Relaxed surfaces of Ti2CuSb3 (P-4m2)

Miller indices refer to the conventional cell with roughly a = 3.8 Å, c = 8.3 Å. A slab's termination, or an adsorbate's site, needn't be the most stable one. Unless it was free, the lattice is the bulk crystal's, which may come from another functional.

A (001) slab (2 Cu, 6 Sb and 4 Ti atoms), relaxed in r2SCAN:
12
Lattice="3.7815 0 0 0 3.7815 0 0 0 29.1998" pbc="T T F"
Sb 0 1.891 7.495
Ti 1.891 0 8.3
Cu 0 0 10.372
Sb 1.891 1.891 10.494
Ti 0 1.891 12.639
Sb 1.891 0 13.559
Sb 0 1.891 15.641
Ti 1.891 0 16.561
Sb 1.891 1.891 18.706
Cu 0 0 18.828
Ti 0 1.891 20.899
Sb 1.891 0 21.704

A (001) slab with F added as an adsorbate (8 Cu, 1 F, 24 Sb and 16 Ti atoms), relaxed in r2SCAN with the first 24 atoms held:
49
Lattice="7.5631 0 0 0 7.5631 0 0 0 29.1998" pbc="T T F"
Sb 0 1.891 6.246
Sb 3.782 1.891 6.246
Sb 0 5.672 6.246
Sb 3.782 5.672 6.246
Ti 1.891 0 7.051
Ti 5.672 0 7.051
Ti 1.891 3.782 7.051
Ti 5.672 3.782 7.051
Cu 0 0 9.123
Cu 3.782 0 9.123
Cu 0 3.782 9.123
Cu 3.782 3.782 9.123
Sb 1.891 1.891 9.244
Sb 5.672 1.891 9.244
Sb 1.891 5.672 9.244
Sb 5.672 5.672 9.244
Ti 0 1.891 11.389
Ti 3.782 1.891 11.389
Ti 0 5.672 11.389
Ti 3.782 5.672 11.389
Sb 1.891 0 12.309
Sb 5.672 0 12.309
Sb 1.891 3.782 12.309
Sb 5.672 3.782 12.309
Sb 0 5.672 14.345
Sb 0 1.891 14.366
Sb 3.782 1.891 14.41
Sb 3.782 5.672 14.39
Ti 1.872 0.001 15.316
Ti 5.692 0.001 15.316
Ti 1.872 3.78 15.316
Ti 5.692 3.78 15.316
Sb 1.844 5.672 17.421
Sb 5.719 5.672 17.421
Cu 3.782 0.009 17.534
Sb 1.883 1.891 17.459
Sb 5.68 1.891 17.459
Cu 3.782 3.773 17.534
Cu 0 0.047 17.734
Cu 0 3.734 17.734
Ti 3.782 5.672 19.488
Ti 3.782 1.891 19.634
Ti 0 5.672 19.701
Ti 0 1.891 20.129
Sb 1.964 3.841 20.412
Sb 5.599 3.841 20.412
Sb 1.964 7.504 20.412
Sb 5.599 7.504 20.412
F 0 1.891 21.942
